Relaxed point defects in Ag2CuPS4 (I-4)

Each is one defect in a periodic cell, named by the atoms that it adds and removes. Nearby atoms may have rearranged, and its site needn't be the most stable one. Unless it was free, the lattice is the bulk crystal's, which may come from another functional.

One S vacancy (Ag16Cu8P8S31), relaxed in HSE06:
63
Lattice="-11.3275 0 0 0 -11.3275 0 5.6638 5.6638 10.1375" pbc="T T T"
Ag -0.047 -5.598 -0.001
Cu -8.526 -8.489 0.063
S -9.397 -4.486 1.194
S -9.659 -10.117 1.338
S -3.905 -4.464 1.255
S -3.954 -9.992 1.357
S -7.316 -7.074 1.441
S -1.686 -6.976 1.383
S -1.768 -1.309 1.396
S -7.314 -1.199 1.445
Ag 0.107 -3.132 2.405
P -2.829 -5.685 2.524
Ag -5.541 -2.93 2.519
P -2.863 0.02 2.507
Ag 0.134 -8.425 2.599
P -8.433 -5.732 2.553
P -8.594 -0.042 2.576
Ag -5.759 -8.723 2.772
S 1.523 -1.319 3.644
S -4.108 -6.76 3.718
S -7.161 -4.577 3.7
S -1.589 -4.519 3.706
S -4.19 -1.028 3.701
S -1.553 1.106 3.694
S 1.647 -6.756 3.82
S -7.618 1.13 4.02
Cu -0.247 -0.458 4.667
Cu -5.688 0.268 4.91
Cu -0.003 -5.618 4.99
Ag -2.804 -8.467 5.095
Cu -5.721 -5.713 5.12
Ag -8.444 -2.904 5.142
Ag -2.957 -2.804 5.064
Ag 1.966 1.997 5.789
S -6.801 -7.432 6.248
S -6.575 -1.646 6.284
S -1.013 -7.189 6.362
S 1.091 -4.116 6.427
S -1.144 -1.521 6.412
S -4.515 1.49 6.444
S -4.511 -4.25 6.485
P 0.23 2.852 7.448
Ag -2.724 -5.802 7.641
Ag 3.035 -5.802 7.567
P -5.61 -2.906 7.599
P 0.012 -2.809 7.566
P -5.675 2.787 7.555
Ag 3.167 -0.305 7.724
Ag -2.771 0.035 7.712
S 1.278 -1.653 8.743
S 4.297 1.727 8.733
S -1.134 1.827 8.694
S 4.333 -3.922 8.757
S -1.29 -3.848 8.767
S -4.398 -1.771 8.82
S -4.432 3.854 8.806
S 1.317 4.05 8.782
Ag -0.035 -5.601 10.069
Cu 2.81 -2.758 10.123
Ag -0.154 -0.013 10.105
Cu -2.615 2.935 10.114
Cu 2.774 2.891 10.129
Ag 5.56 5.614 10.076

One interstitial H atom (Ag12Cu6HP6S24, charge +1), loosely relaxed in r2SCAN:
49
Lattice="-8.4654 2.8218 -5.0049 -2.8218 8.4654 5.0049 2.8218 8.4654 -5.0049" pbc="T T T"
Ag -5.647 8.427 -7.472
P -2.838 11.288 -7.5
S -7.181 6.75 -6.263
S -4.138 10.198 -6.323
S -7.177 12.395 -6.322
Ag -8.455 2.9 -5.017
Ag -8.456 8.537 -4.995
Ag -2.858 8.526 -4.953
Cu -5.638 11.311 -5.035
Cu -5.646 5.69 -4.948
S -0.959 9.694 -3.8
S -4.629 12.988 -3.84
S -6.721 4.135 -3.678
S 1.162 7.139 -3.704
S -6.706 9.812 -3.69
S -6.751 15.422 -3.74
S -4.535 7.2 -3.644
H -3.889 12.352 -2.876
Ag -2.816 5.58 -2.478
Ag -8.484 5.654 -2.534
P 0.061 8.419 -2.538
P -5.642 8.504 -2.5
Ag -8.495 11.226 -2.479
P -5.735 14.236 -2.425
Ag -2.364 10.799 -2.046
S -1.298 1.747 -1.361
S -1.295 7.385 -1.368
S -1.404 13.072 -1.406
S -4.363 3.891 -1.277
S -6.974 7.424 -1.349
S -10.057 9.55 -1.287
S -6.975 13.063 -1.314
S -4.369 15.262 -1.304
S -4.421 9.625 -1.225
Ag -5.512 5.784 -0.139
Cu -2.741 8.585 -0.062
Ag -0.062 11.361 -0.102
Cu -2.764 2.869 -0.031
Cu -8.487 8.507 -0.031
Cu -2.844 14.163 0.004
Ag -5.708 11.388 0.104
S -1.729 4.379 1.295
S -3.851 7.007 1.266
S -7.408 9.996 1.311
S -1.664 10.021 1.34
S -3.864 12.592 1.3
Ag -5.63 8.478 2.43
P -2.838 5.663 2.457
P -2.793 11.303 2.508

One interstitial H atom (Ag12Cu6HP6S24, charge -1), loosely relaxed in r2SCAN:
49
Lattice="-8.4654 2.8218 -5.0049 -2.8218 8.4654 5.0049 2.8218 8.4654 -5.0049" pbc="T T T"
Ag -5.704 8.457 -7.531
P -2.812 11.275 -7.475
Ag -5.682 14.165 -7.417
S -7.186 6.742 -6.253
S -4.064 10.118 -6.326
S -7.165 12.342 -6.285
Ag -2.693 8.331 -5.078
Cu -5.535 11.252 -5.063
Ag -8.447 2.859 -5.015
Ag -8.402 8.565 -4.965
Cu -5.733 5.667 -4.888
S -4.433 12.748 -3.769
S -4.576 7.24 -3.696
S 1.08 7.163 -3.735
S -1.041 9.757 -3.732
S -6.782 15.494 -3.729
S -6.775 4.122 -3.596
S -6.709 9.85 -3.62
H -6.905 12.994 -3.508
P -6.001 13.768 -2.772
Ag -2.826 5.639 -2.597
P -5.627 8.516 -2.477
P 0.025 8.461 -2.526
Ag -2.773 11.243 -2.546
Ag -2.915 16.789 -2.387
Ag -8.448 11.38 -2.215
S -4.467 15.072 -1.457
S -1.31 1.714 -1.373
S -1.29 7.365 -1.366
S -1.333 13.092 -1.391
S -4.341 3.946 -1.298
S -6.918 7.428 -1.282
S -9.976 9.562 -1.291
S -4.299 9.569 -1.277
S -6.933 13.018 -1.012
Ag -0.01 11.401 -0.13
Cu -2.919 14.207 -0.112
Cu -2.778 2.857 -0.029
Ag -5.599 5.729 0.039
Cu -8.44 8.506 0.027
Cu -2.713 8.506 -0.001
Ag -5.539 11.247 0.097
S -1.695 4.38 1.296
S -3.826 7.001 1.3
S -7.354 10.021 1.342
S -1.649 10.025 1.334
S -3.809 12.608 1.305
P -2.8 5.672 2.483
P -2.786 11.289 2.506

One interstitial H atom (Ag12Cu6HP6S24, charge -3), loosely relaxed in r2SCAN:
49
Lattice="-8.4654 2.8218 -5.0049 -2.8218 8.4654 5.0049 2.8218 8.4654 -5.0049" pbc="T T T"
Ag -5.718 8.495 -7.67
P -2.79 11.213 -7.513
Ag -5.849 14.139 -7.112
S -3.935 9.958 -6.371
S -7.154 6.743 -6.344
H -3.951 6.916 -6.254
S -7.078 12.11 -6.105
Ag -8.298 14.058 -5.117
Ag -8.431 8.469 -5.002
Cu -5.301 11.012 -4.956
Cu -5.878 5.466 -4.892
Ag -2.819 13.813 -4.908
Ag -2.66 8.414 -4.655
S -4.669 12.757 -3.793
S -6.853 15.556 -3.801
S -4.652 7.086 -3.721
S 1.134 7.227 -3.7
S -6.687 9.684 -3.676
S -0.986 9.892 -3.487
S -6.9 4.106 -3.402
Ag -2.95 11.379 -2.847
Ag -8.647 11.241 -2.676
Ag -2.822 5.665 -2.642
P -5.665 8.382 -2.468
P 0.075 8.449 -2.44
P -6.001 14.489 -2.07
S -1.222 1.735 -1.4
S -4.231 3.848 -1.398
S -1.293 7.317 -1.352
S -9.982 9.549 -1.4
S -1.27 12.971 -1.375
S -4.327 9.49 -1.343
S -7.38 12.788 -1.279
S -6.885 7.32 -1.202
S -4.025 15.622 -1.248
Ag -5.524 11.476 -0.309
Cu -2.765 14.169 -0.145
Cu -2.753 2.752 -0.027
Cu -2.816 8.406 -0.034
Cu -8.431 8.515 -0.021
Ag -11.17 11.306 -0.025
S -1.782 10.087 1.131
S -3.877 6.833 1.201
S -7.345 10.119 1.15
S -3.858 12.662 1.204
S -1.663 4.291 1.309
Ag -5.532 8.635 2.383
P -2.796 11.351 2.414
P -2.817 5.596 2.455

One interstitial H atom (Ag12Cu6HP6S24, charge -2, atomic moments summing to 0.7 μB), relaxed in r2SCAN:
49
Lattice="-8.4654 2.8218 -5.0049 -2.8218 8.4654 5.0049 2.8218 8.4654 -5.0049" pbc="T T T"
Ag -5.71 8.534 -7.692
P -2.808 11.235 -7.503
Ag -5.817 14.136 -7.204
S -7.134 6.703 -6.344
H -3.957 6.925 -6.294
S -4.008 10.046 -6.334
S -7.094 12.152 -6.164
Ag -8.34 14.055 -5.146
Ag -8.401 8.459 -5.047
Cu -5.77 5.476 -4.924
Cu -5.344 11.135 -4.882
Ag -2.821 13.843 -4.867
Ag -2.661 8.471 -4.762
S -6.862 15.551 -3.842
S -4.614 7.114 -3.736
S 1.093 7.225 -3.743
S -6.683 9.693 -3.691
S -4.704 12.883 -3.709
S -6.858 4.115 -3.482
S -1.008 9.881 -3.532
Ag -3.022 11.368 -2.822
Ag -2.836 5.65 -2.619
Ag -8.535 11.258 -2.627
P -5.647 8.391 -2.483
P 0.045 8.456 -2.466
P -6.029 14.523 -2.131
S -1.25 1.702 -1.389
S -4.272 3.866 -1.367
S -1.296 7.324 -1.358
S -4.299 9.484 -1.351
S -9.971 9.56 -1.395
S -1.269 12.967 -1.4
S -7.179 12.833 -1.259
S -4.147 15.401 -1.259
S -6.873 7.32 -1.231
Ag -5.505 11.352 -0.176
Cu -8.423 8.505 -0.052
Cu -2.753 14.095 -0.081
Cu -2.753 2.775 -0.034
Cu -2.793 8.417 -0.007
Ag -11.187 11.292 -0.026
S -3.885 6.869 1.232
S -1.738 10.044 1.192
S -7.362 10.08 1.198
S -1.666 4.324 1.286
S -3.861 12.612 1.262
Ag -5.626 8.545 2.428
P -2.788 11.3 2.446
P -2.808 5.614 2.452

One interstitial H atom (Ag12Cu6HP6S24, atomic moments summing to 0.7 μB), loosely relaxed in r2SCAN:
49
Lattice="-8.4654 2.8218 -5.0049 -2.8218 8.4654 5.0049 2.8218 8.4654 -5.0049" pbc="T T T"
Ag -5.694 8.307 -7.572
P -2.828 11.246 -7.528
Ag -5.702 14.158 -7.436
S -4.116 10.068 -6.446
S -7.191 12.356 -6.276
S -7.26 6.783 -6.239
Cu -5.596 11.176 -5.149
Cu -5.679 16.928 -5.006
Ag -2.888 8.58 -4.86
Cu -5.824 5.747 -4.82
S -4.414 12.793 -4.167
S -0.969 9.744 -3.762
S 1.162 7.167 -3.683
S -6.725 9.842 -3.679
S -6.718 15.391 -3.69
S -6.801 4.113 -3.606
S -4.587 7.235 -3.625
H -3.784 12.137 -3.153
Ag -2.792 5.603 -2.57
P 0.054 8.444 -2.529
P -5.668 8.541 -2.473
Ag -2.87 16.879 -2.533
Ag -8.378 11.353 -2.376
P -5.691 14.147 -2.357
Ag -2.362 10.863 -1.999
S -1.313 1.723 -1.381
S -4.31 3.873 -1.375
S -1.33 7.399 -1.39
S -1.368 13.117 -1.357
S -6.945 7.43 -1.305
S -9.991 9.563 -1.32
S -4.431 9.659 -1.206
S -4.414 15.343 -1.199
S -7.098 13.198 -1.134
Ag -5.435 5.773 -0.123
Cu -2.742 8.614 -0.062
Ag -0.018 11.385 -0.052
Cu -2.769 2.863 -0.045
Ag -0.04 5.775 0.043
Ag -5.753 11.469 0.03
Cu -2.865 14.238 -0.001
S -3.84 12.578 1.25
S -1.735 4.371 1.305
S -3.828 7.027 1.277
S -7.388 10 1.255
S -1.652 10.024 1.361
P -2.821 5.682 2.47
P -2.813 11.302 2.501
Ag -2.793 8.511 4.953

One interstitial Li atom (Ag12Cu6LiP6S24, charge +1), loosely relaxed in r2SCAN:
49
Lattice="-8.4654 2.8218 -5.0049 -2.8218 8.4654 5.0049 2.8218 8.4654 -5.0049" pbc="T T T"
Ag -5.593 11.266 -9.972
Ag -5.19 9.165 -7.853
S -7.222 6.686 -6.359
S -7.04 12.262 -6.428
S -3.9 10.286 -6.09
Ag -8.35 13.923 -5.205
Cu -5.744 5.604 -5.011
Ag -8.447 8.386 -4.979
Cu -5.673 11.193 -4.966
Cu -0.026 11.252 -4.996
Ag -2.835 14.032 -4.958
Cu -5.762 16.946 -4.94
Ag -2.811 8.305 -4.812
S 1.043 7.061 -3.78
S -4.672 7.131 -3.683
S -6.78 9.731 -3.657
S -1.063 9.704 -3.672
S -4.673 12.849 -3.715
S -6.891 15.4 -3.689
S -6.748 4.115 -3.61
Ag -2.782 5.755 -2.563
Ag -2.876 11.32 -2.551
Ag -8.403 5.773 -2.461
P 0.018 8.399 -2.512
P -5.674 8.456 -2.465
Ag -8.469 11.353 -2.545
P -5.739 14.109 -2.49
P -5.564 2.887 -2.431
S -4.418 15.242 -1.371
S -1.363 1.627 -1.302
S -4.23 4.005 -1.33
S -1.252 7.346 -1.284
S -4.316 9.547 -1.341
S -9.987 9.561 -1.348
S -6.979 13.02 -1.269
S -1.306 12.974 -1.305
S -6.931 7.425 -1.191
Cu -2.971 14.062 -0.131
Cu -2.836 8.426 -0.018
Ag -5.64 11.232 -0.028
S -1.755 4.304 1.324
S -3.91 6.899 1.307
S -7.419 10.032 1.307
S -1.769 9.993 1.272
S -3.937 12.52 1.325
Li -1.166 12.897 1.33
Ag -5.698 8.458 2.412
P -2.815 5.628 2.491
P -2.898 11.189 2.545

One interstitial Li atom (Ag12Cu6LiP6S24, charge -1), loosely relaxed in r2SCAN:
49
Lattice="-8.4654 2.8218 -5.0049 -2.8218 8.4654 5.0049 2.8218 8.4654 -5.0049" pbc="T T T"
Ag -4.829 8.929 -7.827
Ag -5.818 14.026 -7.532
S -7.124 12.223 -6.396
S -7.328 6.615 -6.216
S -3.873 10.362 -6.108
Cu -5.691 5.6 -5.014
Cu -5.629 11.266 -4.968
Cu -5.678 16.96 -4.977
Ag 2.734 8.28 -4.865
Cu -0.128 11.331 -4.948
Ag -2.701 8.46 -4.723
S -6.727 4.056 -3.71
S -4.66 7.179 -3.732
S -6.741 9.755 -3.683
S -4.529 12.87 -3.687
S -6.754 15.307 -3.717
S 1.41 6.621 -3.536
S -1.408 10.188 -3.469
P -0.078 8.558 -2.834
Ag -2.71 5.801 -2.604
Ag -8.528 11.306 -2.645
P -5.549 2.91 -2.471
P -5.762 8.384 -2.476
P -5.654 14.076 -2.467
Ag -3.404 11.106 -2.422
Ag -2.906 16.796 -2.444
S -1.271 12.956 -1.465
S -4.217 4.08 -1.428
S -7.106 7.27 -1.372
S -1.322 7.496 -1.437
S -9.95 9.575 -1.379
S -7.001 12.991 -1.347
S -1.448 1.579 -1.174
S -4.417 15.162 -1.167
S -4.572 9.357 -1.092
Ag 0.172 11.253 -0.403
Ag 0.011 5.822 -0.18
Cu -2.65 14.204 -0.164
Ag -5.6 5.698 -0.034
Cu -2.714 8.484 0
Ag -5.648 11.387 0.003
S -1.692 4.425 1.186
S -3.878 6.96 1.321
S -7.349 10.001 1.341
S -1.781 10.05 1.32
S -3.9 12.5 1.374
Li -1.086 12.744 1.487
P -2.774 5.631 2.452
P -2.982 11.147 2.639

One interstitial Li atom (Ag12Cu6LiP6S24, atomic moments summing to 0.6 μB), loosely relaxed in r2SCAN:
49
Lattice="-8.4654 2.8218 -5.0049 -2.8218 8.4654 5.0049 2.8218 8.4654 -5.0049" pbc="T T T"
Ag -5.161 9.32 -7.941
S -7.06 12.269 -6.365
S -7.242 6.647 -6.333
S -3.884 10.303 -6.098
Ag -8.269 13.977 -5.101
Cu -5.722 5.564 -5.027
Ag -8.462 8.379 -4.983
Cu -0.046 11.275 -5.016
Ag -2.925 14.033 -5.004
Cu -5.645 11.235 -4.911
Cu -5.849 17.004 -4.947
Ag -2.84 8.287 -4.841
S 1.046 7.1 -3.761
S -4.697 7.117 -3.681
S -6.778 9.712 -3.672
S -1.066 9.703 -3.689
S -6.757 4.098 -3.619
S -4.474 12.66 -3.595
S -7.031 15.594 -3.63
Ag -2.772 5.778 -2.592
Ag -8.424 11.42 -2.585
Ag -2.937 16.84 -2.581
P -5.71 8.432 -2.455
P 0.013 8.413 -2.499
Ag -2.759 11.169 -2.53
P -5.698 14.03 -2.546
P -5.553 2.88 -2.441
Ag -8.437 5.713 -2.438
S -9.976 9.62 -1.453
S -1.409 1.626 -1.351
S -4.23 4.03 -1.36
S -1.263 7.353 -1.278
S -4.359 9.495 -1.307
S -1.276 12.987 -1.301
S -4.422 15.184 -1.335
S -7.01 7.427 -1.195
S -6.946 12.974 -1.239
Ag -11.246 11.298 -0.054
Cu -2.908 14.071 -0.12
Cu -2.854 8.405 0.001
Ag -5.603 11.236 -0.011
S -1.788 9.999 1.246
S -1.763 4.296 1.322
S -3.95 6.866 1.271
S -7.409 10.032 1.296
S -3.917 12.542 1.323
Li -1.079 12.989 1.424
P -2.831 5.635 2.479
P -2.906 11.186 2.529

One interstitial Zn atom (Ag12Cu6P6S24Zn, charge +2), loosely relaxed in r2SCAN:
49
Lattice="-8.4654 2.8218 -5.0049 -2.8218 8.4654 5.0049 2.8218 8.4654 -5.0049" pbc="T T T"
Ag -5.047 9.153 -7.97
S -7.216 6.682 -6.461
S -7.088 12.346 -6.386
S -3.942 10.353 -6.136
Cu -5.734 5.649 -5.06
Ag -8.444 8.335 -4.962
Cu -5.696 11.279 -4.967
Cu -0.068 11.283 -4.961
Ag -2.863 14.047 -4.994
Cu -5.71 16.988 -4.967
Ag -2.841 8.409 -4.883
Ag -8.464 13.774 -4.881
S 1.08 7.115 -3.776
S -6.721 4.141 -3.653
S -4.649 7.152 -3.733
S -6.757 9.72 -3.721
S -1.07 9.703 -3.657
S -4.623 12.831 -3.673
S -6.812 15.379 -3.747
Ag -8.411 11.305 -2.58
Ag -8.371 5.741 -2.48
Ag -2.82 5.793 -2.548
P 0.001 8.431 -2.46
P -5.666 8.454 -2.505
Ag -2.841 11.304 -2.519
P -5.696 14.086 -2.466
Ag -2.875 16.902 -2.534
P -5.548 2.919 -2.447
S -4.32 9.539 -1.362
S -1.39 1.659 -1.261
S -4.224 4.03 -1.331
S -1.237 7.316 -1.268
S -9.973 9.582 -1.343
S -6.995 13.022 -1.295
S -4.417 15.23 -1.315
S -6.928 7.426 -1.236
S -1.268 12.942 -1.244
Cu -2.917 8.312 -0.07
Ag -5.688 11.209 -0.086
Cu -2.954 14.023 -0.078
Ag -11.21 11.303 0.012
S -3.95 6.861 1.346
S -1.878 9.848 1.298
S -7.39 10.027 1.335
S -3.995 12.493 1.306
S -1.753 4.294 1.355
Zn -1.145 13.041 1.352
P -2.793 5.635 2.514
P -2.966 11.14 2.503

One interstitial Zn atom (Ag12Cu6P6S24Zn), loosely relaxed in r2SCAN:
49
Lattice="-8.4654 2.8218 -5.0049 -2.8218 8.4654 5.0049 2.8218 8.4654 -5.0049" pbc="T T T"
Ag -4.644 9.223 -8.073
Ag -5.731 14.08 -7.538
S -7.235 12.492 -6.3
S -7.343 6.535 -6.214
S -3.889 10.421 -6.063
Cu -5.728 11.356 -5.073
Cu -5.663 5.582 -4.982
Cu -0.097 11.352 -4.996
Ag 2.707 8.31 -4.931
Ag -2.66 8.396 -4.904
S -4.64 7.212 -3.799
S -6.736 9.768 -3.77
S -6.743 4.059 -3.697
S -4.569 12.844 -3.727
S -6.728 15.301 -3.678
S -1.324 10.065 -3.603
S 1.358 6.64 -3.518
Zn -9.235 15.807 -3.166
P -0.054 8.655 -2.684
Ag -2.732 5.899 -2.612
P -5.723 8.444 -2.553
Ag -8.44 11.248 -2.588
Ag -3.164 11.266 -2.473
P -5.545 2.94 -2.438
P -5.617 14.029 -2.436
Ag -2.953 16.766 -2.438
S -1.263 12.9 -1.485
S -4.186 4.113 -1.446
S -7.035 7.343 -1.389
S -1.306 7.523 -1.388
S -9.996 9.556 -1.403
S -4.477 9.466 -1.262
S -6.998 12.971 -1.328
S -1.475 1.567 -1.203
S -4.331 15.036 -1.151
Ag 0.011 5.79 -0.197
Ag -5.641 5.667 -0.074
Cu -2.874 8.403 -0.049
Cu -8.499 8.511 -0.041
Ag -0.185 11.178 0.048
Ag -5.723 11.256 -0.02
Cu -2.692 13.843 0.05
S -1.686 4.408 1.171
S -3.949 6.91 1.31
S -1.874 9.871 1.366
S -7.385 9.974 1.382
S -4.003 12.437 1.371
P -2.809 5.593 2.418
P -3.028 11.089 2.582

One interstitial Zn atom (Ag12Cu6P6S24Zn, charge +1, atomic moments summing to 0.7 μB), loosely relaxed in r2SCAN:
49
Lattice="-8.4654 2.8218 -5.0049 -2.8218 8.4654 5.0049 2.8218 8.4654 -5.0049" pbc="T T T"
Ag -4.813 9.299 -8.163
Ag -5.621 14.095 -7.485
S -7.302 6.605 -6.296
S -7.181 12.403 -6.301
S -3.928 10.356 -6.112
Cu -5.682 5.599 -5.042
Cu -5.703 11.298 -4.999
Cu -0.05 11.315 -4.993
Ag -2.873 14.092 -5.024
Cu -5.716 16.96 -4.988
Ag -2.813 8.362 -4.922
S -6.718 4.1 -3.665
S -4.655 7.156 -3.743
S -6.754 9.741 -3.728
S -1.111 9.774 -3.697
S -4.562 12.783 -3.684
S -6.764 15.331 -3.662
S 1.102 7.095 -3.637
Zn -9.414 15.98 -3.316
Ag -2.789 5.793 -2.589
Ag -2.903 11.205 -2.606
P -5.698 8.444 -2.518
P -0.041 8.507 -2.477
Ag -8.455 11.255 -2.544
P -5.623 14.028 -2.451
P -0.015 14.062 -2.548
Ag -2.935 16.786 -2.531
P -5.541 2.91 -2.433
S -4.22 4.056 -1.356
S -10.024 9.547 -1.358
S -1.326 12.927 -1.42
S -1.456 1.613 -1.311
S -6.991 7.391 -1.297
S -1.308 7.386 -1.3
S -4.384 9.517 -1.336
S -6.975 12.97 -1.31
S -4.355 15.114 -1.223
Ag -0.01 0.027 -0.019
Ag -0.013 5.647 -0.014
Cu -2.9 8.406 -0.04
Ag -5.676 11.224 -0.039
Ag -0.1 11.205 0.041
Cu -2.767 13.967 0.03
S -1.717 4.319 1.295
S -3.936 6.884 1.289
S -1.835 9.886 1.326
S -7.385 10.002 1.35
S -3.97 12.483 1.324
P -2.976 11.123 2.521

One interstitial Mg atom (Ag12Cu6MgP6S24, charge +2), loosely relaxed in r2SCAN:
49
Lattice="-8.4654 2.8218 -5.0049 -2.8218 8.4654 5.0049 2.8218 8.4654 -5.0049" pbc="T T T"
Ag -5.677 11.307 -9.937
Ag -5.219 9.236 -7.922
S -6.974 12.135 -6.445
S -7.289 6.684 -6.332
S -3.902 10.229 -6.11
Ag -7.791 14.269 -5.761
Cu -5.747 5.631 -5.012
Ag -2.847 14.138 -4.983
Ag -8.464 8.42 -4.93
Cu -5.589 11.164 -4.908
Cu -0.065 11.282 -4.922
Cu -5.769 17.044 -4.936
Ag -2.789 8.302 -4.804
S 0.998 6.987 -3.794
S -6.707 4.065 -3.652
S -4.692 7.16 -3.688
S -4.641 12.864 -3.727
S -6.863 15.432 -3.687
S -1.056 9.686 -3.631
S -6.783 9.757 -3.642
Ag -8.553 11.346 -2.613
Ag -2.922 11.266 -2.565
Ag -8.271 5.707 -2.492
Ag -2.883 5.789 -2.505
P 0.008 8.354 -2.49
P -5.691 8.476 -2.456
P -5.727 14.057 -2.471
Ag -2.924 16.837 -2.536
P -5.55 2.865 -2.404
S -1.447 1.621 -1.261
S -4.271 4.009 -1.269
S -1.275 7.325 -1.264
S -10.019 9.623 -1.322
S -4.342 9.555 -1.308
S -1.313 12.946 -1.311
S -7.045 13.007 -1.321
S -4.424 15.161 -1.312
S -6.98 7.461 -1.2
Ag -5.705 11.264 -0.066
Cu -2.992 13.901 -0.067
Cu -2.79 8.485 -0.016
S -3.893 6.95 1.309
S -1.791 10.113 1.261
Mg -0.966 12.577 1.293
S -1.751 4.315 1.377
S -7.372 10.019 1.354
S -4.06 12.519 1.398
P -2.813 5.688 2.492
P -3.009 11.175 2.585

One interstitial Mg atom (Ag12Cu6MgP6S24), loosely relaxed in r2SCAN:
49
Lattice="-8.4654 2.8218 -5.0049 -2.8218 8.4654 5.0049 2.8218 8.4654 -5.0049" pbc="T T T"
Ag -4.851 9.069 -7.893
Ag -5.692 13.91 -7.525
S -7.142 12.229 -6.324
S -7.343 6.561 -6.182
S -3.908 10.365 -6.08
Ag -7.986 14.354 -5.677
Cu -5.7 5.596 -4.958
Cu -5.713 16.967 -4.972
Cu -5.611 11.304 -4.887
Cu -0.112 11.355 -4.931
Ag -2.8 8.526 -4.65
S -6.711 3.981 -3.731
S -4.66 7.143 -3.665
S -6.738 9.726 -3.707
S -4.52 12.917 -3.657
S 1.329 6.473 -3.601
S -6.823 15.331 -3.648
S -1.368 10.194 -3.454
P -0.102 8.615 -2.783
Ag -8.448 11.316 -2.655
Ag -2.672 5.76 -2.562
P -5.782 8.376 -2.46
Ag -3.447 11.044 -2.483
P -5.541 2.877 -2.434
P -5.676 14.068 -2.421
Ag -2.887 16.678 -2.409
S -1.265 12.98 -1.595
S -4.23 4.07 -1.395
S -7.142 7.273 -1.361
S -1.344 7.532 -1.439
S -9.928 9.595 -1.415
S -7.017 12.981 -1.31
S -1.484 1.503 -1.086
S -4.622 9.386 -1.078
S -4.505 15.181 -1.09
Cu -2.511 14.491 -0.513
Ag 0.017 5.844 -0.232
Ag -5.604 5.734 -0.041
Cu -2.725 8.573 -0.039
Ag -5.721 11.375 0.08
Ag -0.102 16.66 0.133
S -1.631 4.425 1.166
S -3.834 6.993 1.249
S -7.348 9.936 1.41
S -1.784 10.035 1.383
Mg -1.148 12.589 1.369
S -3.93 12.402 1.464
P -2.719 5.674 2.368
P -3.045 11.055 2.728

One interstitial Mg atom (Ag12Cu6MgP6S24, charge +1, atomic moments summing to 0.7 μB), loosely relaxed in r2SCAN:
49
Lattice="-8.4654 2.8218 -5.0049 -2.8218 8.4654 5.0049 2.8218 8.4654 -5.0049" pbc="T T T"
Ag -5.266 9.313 -7.899
S -7.028 12.188 -6.369
S -7.284 6.655 -6.311
S -3.896 10.257 -6.111
Ag -7.693 14.383 -5.694
Cu -5.708 5.591 -5.038
Ag -8.478 8.414 -4.952
Ag 2.776 8.478 -4.99
Cu -0.065 11.328 -4.958
Ag -2.964 14.1 -5.008
Cu -5.881 17.08 -4.984
Cu -5.596 11.191 -4.888
Ag -2.819 8.283 -4.841
S 0.988 7.054 -3.755
S -6.714 4.047 -3.677
S -4.705 7.142 -3.679
S -6.784 9.732 -3.655
S -1.055 9.698 -3.675
S -4.455 12.657 -3.595
S -7.029 15.638 -3.646
Ag -8.456 11.433 -2.616
Ag -2.969 16.791 -2.553
Ag -8.264 5.637 -2.463
Ag -2.851 5.803 -2.53
P -0.007 8.397 -2.481
Ag -2.822 11.066 -2.532
P -5.632 13.967 -2.494
P -5.549 2.854 -2.427
P -5.721 8.447 -2.447
S -10.024 9.698 -1.449
S -1.476 1.62 -1.298
S -4.279 4.031 -1.311
S -1.286 7.352 -1.259
S -4.39 9.498 -1.261
S -6.961 12.956 -1.26
S -1.313 12.972 -1.347
S -4.393 15.126 -1.273
S -7.05 7.461 -1.201
Cu -2.924 13.94 -0.059
Cu -2.797 8.479 0.018
Ag -5.655 11.237 0.014
S -3.947 6.918 1.248
S -7.394 10.001 1.333
S -1.787 10.116 1.257
Mg -0.975 12.623 1.295
S -1.755 4.319 1.373
S -4.006 12.54 1.399
P -2.84 5.704 2.461
P -2.994 11.164 2.587

One interstitial Mg atom (Ag12Cu6MgP6S24, charge -1, atomic moments summing to 0.7 μB), loosely relaxed in r2SCAN:
49
Lattice="-8.4654 2.8218 -5.0049 -2.8218 8.4654 5.0049 2.8218 8.4654 -5.0049" pbc="T T T"
Ag -5.76 10.912 -9.732
Ag -4.569 8.769 -7.67
Ag -5.767 13.998 -7.639
S -7.149 12.234 -6.44
S -7.365 6.454 -6.127
S -3.899 10.427 -6.042
Cu -0.095 11.369 -4.953
Cu -5.766 16.927 -4.989
Cu -5.622 5.567 -4.937
Cu -5.685 11.356 -4.93
Ag -2.651 8.58 -4.813
S -6.977 15.159 -3.947
S -6.71 3.967 -3.732
S -4.663 7.236 -3.739
S -6.797 9.755 -3.745
S -4.564 12.937 -3.679
S -1.325 10.241 -3.426
S 1.523 6.421 -3.286
P -0.135 8.579 -2.863
Ag -2.681 5.801 -2.708
Ag -8.438 11.345 -2.621
P -5.536 2.87 -2.451
P -5.82 8.404 -2.512
Ag -3.46 11.093 -2.48
P -5.672 14.2 -2.422
Ag -3.064 16.599 -2.173
S -1.337 13.142 -1.649
S -4.203 4.075 -1.456
S -1.386 7.561 -1.471
S -7.14 7.276 -1.392
S -9.957 9.639 -1.428
S -6.989 12.996 -1.329
S -4.667 9.411 -1.118
S -1.478 1.435 -1.038
Ag 0.196 11.446 -0.937
S -4.328 15.032 -0.627
Ag 0.096 5.865 -0.415
Cu -2.257 14.615 -0.243
Cu -2.76 8.601 -0.069
Ag -5.601 5.707 -0.023
Ag -5.753 11.398 0.111
S -1.667 4.547 1.091
S -3.914 7.094 1.256
S -7.358 9.874 1.425
S -1.788 10.013 1.38
Mg -1.06 12.526 1.422
S -3.897 12.349 1.491
P -2.751 5.775 2.322
P -3.061 10.986 2.757
